Relaxed surfaces of W2O3 (R-3c)

Miller indices refer to the conventional cell with roughly a = 4.6 Å, c = 17.0 Å. A slab's termination, or an adsorbate's site, needn't be the most stable one. Unless it was free, the lattice is the bulk crystal's, which may come from another functional.

A (0001) slab (18 O and 12 W atoms), relaxed in r2SCAN:
30
Lattice="4.6041 0 0 -2.3021 3.9873 0 0 0 31.9026" pbc="T T F"
O 1.811 0.004 8.531
O 3.696 1.566 8.531
O 1.4 2.417 8.531
W 0 0 8.734
W 0 2.658 10.108
W 2.302 1.329 10.206
O 0.796 1.396 11.662
O -1.492 2.6 11.662
O 0.695 3.979 11.662
W 0 0 13.004
W 0 2.658 13.139
O 1.514 0.003 14.508
O 3.845 1.31 14.508
O 1.548 2.675 14.508
W 2.302 1.329 15.893
W 0 0 16.009
O 3.062 0.019 17.394
O 0.788 1.326 17.394
O 3.057 2.642 17.394
W 0 2.658 18.764
W 2.302 1.329 18.899
O -0.695 1.337 20.241
O 1.492 2.716 20.241
O -0.796 3.921 20.241
W 0 0 21.697
W 0 2.658 21.794
W 2.302 1.329 23.168
O 0.491 1.326 23.372
O -1.4 2.899 23.372
O 0.909 3.75 23.372

A (01-12) slab (24 O and 16 W atoms), relaxed in r2SCAN:
40
Lattice="4.6041 0 0 0 6.3429 0 0 0 27.9925" pbc="T T F"
O 3.044 2.764 7.39
O 3.862 5.935 7.39
W 2.39 0.853 8.038
W 4.516 4.024 8.038
O 0.771 2.205 8.431
O 1.531 5.377 8.431
W 0.031 0.404 9.17
W 2.271 3.575 9.17
O 3.051 1.68 9.764
O 3.855 4.852 9.764
O 0.757 1.136 10.988
O 1.545 4.308 10.988
W 2.303 2.386 11.568
W 4.603 5.557 11.568
O 3.082 0.579 12.187
O 3.824 3.751 12.187
W 4.603 1.94 12.812
W 2.304 5.112 12.812
O 0.76 0.03 13.382
O 1.543 3.201 13.382
O 3.845 2.63 14.61
O 3.062 5.801 14.61
W 0.002 0.72 15.18
W 2.3 3.891 15.18
O 1.522 2.081 15.805
O 0.78 5.252 15.805
W 2.301 0.274 16.424
W 0.001 3.445 16.424
O 3.847 1.523 17.005
O 3.059 4.695 17.005
O 1.553 0.979 18.228
O 0.749 4.151 18.228
W 4.573 2.256 18.822
W 2.333 5.428 18.822
O 3.833 0.454 19.561
O 3.073 3.626 19.561
W 2.214 1.807 19.955
W 0.088 4.978 19.955
O 0.742 3.068 20.602
O 1.56 6.239 20.602

A (10-17) slab (42 O and 28 W atoms), relaxed in r2SCAN with the first 26 atoms held:
70
Lattice="4.6041 0 0 -2.3021 10.9419 0 0 0 30.2561" pbc="T T F"
W 0 4.49 12.617
O 1.542 7.549 12.749
O 0.76 2.622 13.086
W 2.302 5.681 13.219
O -0.781 8.669 13.442
W 0 0.715 13.666
O 3.062 3.773 13.798
O 1.542 9.788 14.136
W 2.302 1.905 14.268
O 0.781 4.893 14.492
W 2.302 7.881 14.715
O -0.76 10.939 14.848
O 3.062 6.013 15.185
W 0 9.071 15.317
O 3.823 1.117 15.541
W 2.302 4.105 15.764
O 0.76 7.163 15.897
O 1.542 2.237 16.234
W 0 5.295 16.367
O -1.521 8.283 16.59
W 2.302 0.329 16.814
O 3.844 3.387 16.946
O 0.76 9.403 17.283
W 0 1.519 17.416
O 1.521 4.507 17.64
O -1.542 10.554 17.996
O 2.126 9.571 6.824
O 2.11 0.149 7.552
W 0.268 0.206 7.985
W 2.182 8.645 8.424
O 2.924 6.712 8.871
W -0.08 9.896 9.131
O 4.028 1.483 9.155
W 2.208 4.921 9.55
O 0.702 7.932 9.632
O 1.688 2.967 9.854
W -0.159 6.056 10.037
O -1.56 8.984 10.299
W 2.352 1.179 10.535
O -0.763 4.15 10.689
O 0.718 10.176 11.019
W 0.094 2.288 11.083
O 1.507 5.337 11.302
W -0.022 8.25 11.589
O 0.805 0.413 11.715
O -0.749 6.394 12.074
W 2.295 9.459 12.177
O 3.14 1.528 12.362
W 0.014 7.496 17.856
O -0.769 5.622 18.294
W 2.292 8.693 18.459
O 3.07 0.743 18.66
W -0.008 3.743 18.955
O 1.59 6.799 19.058
O 0.766 1.836 19.357
W 2.311 4.887 19.535
O -0.767 8.026 19.657
W 0.014 0.007 19.973
O 3.042 2.991 20.056
O 1.566 9.018 20.445
W 2.531 1.147 20.524
O 0.819 4.112 20.854
O -0.625 10.32 21.01
W 2.312 7.168 21.103
W -0.147 8.4 21.522
O 3.913 0.775 21.722
W -0.07 5.564 21.658
O 2.875 5.425 22.316
O 0.785 6.996 22.601
O -1.596 8.227 22.679

A (10-14) slab (30 O and 20 W atoms), relaxed in r2SCAN with the first 16 atoms held:
50
Lattice="4.6041 0 0 0 7.8377 0 0 0 28.4211" pbc="T T F"
W 0 1.845 12.214
W 0 5.764 12.214
O 3.844 3.771 12.262
O 0.76 7.69 12.262
O 3.083 0.745 13.23
O 1.521 4.664 13.23
O 0.76 1.639 14.197
W 0 3.564 14.245
O 3.844 5.557 14.197
W 0 7.483 14.245
W 2.302 0.631 15.144
W 2.302 4.55 15.144
O 3.062 2.556 15.192
O 1.542 6.475 15.192
O 0.781 3.45 16.159
O 3.823 7.369 16.159
O 3.037 2.725 7.369
O 1.567 6.643 7.369
O 3.958 0.087 8.384
W 4.448 2.028 8.438
O 0.646 4.006 8.384
W 0.156 5.947 8.438
W 2.264 2.996 9.191
W 2.34 6.915 9.191
O 1.577 1.041 9.321
O 3.027 4.96 9.321
O 3.843 1.957 10.308
O 0.762 5.876 10.308
O 1.532 2.861 11.232
O 3.072 6.78 11.232
W 2.296 0.858 11.305
W 2.308 4.777 11.305
O 1.536 0.426 17.124
O 3.069 4.345 17.124
W 2.301 2.353 17.177
W 2.303 6.272 17.177
O 3.866 1.358 18.093
W 0.01 3.341 18.07
O 0.738 5.277 18.093
W 4.595 7.26 18.07
O 1.523 2.182 19.126
O 3.081 6.101 19.126
O 3.849 3.168 20.009
O 0.755 7.087 20.009
W 4.483 1.148 20.133
W 0.121 5.067 20.133
W 2.266 2.121 20.938
W 2.338 6.04 20.938
O 2.961 0.182 21.072
O 1.643 4.101 21.072
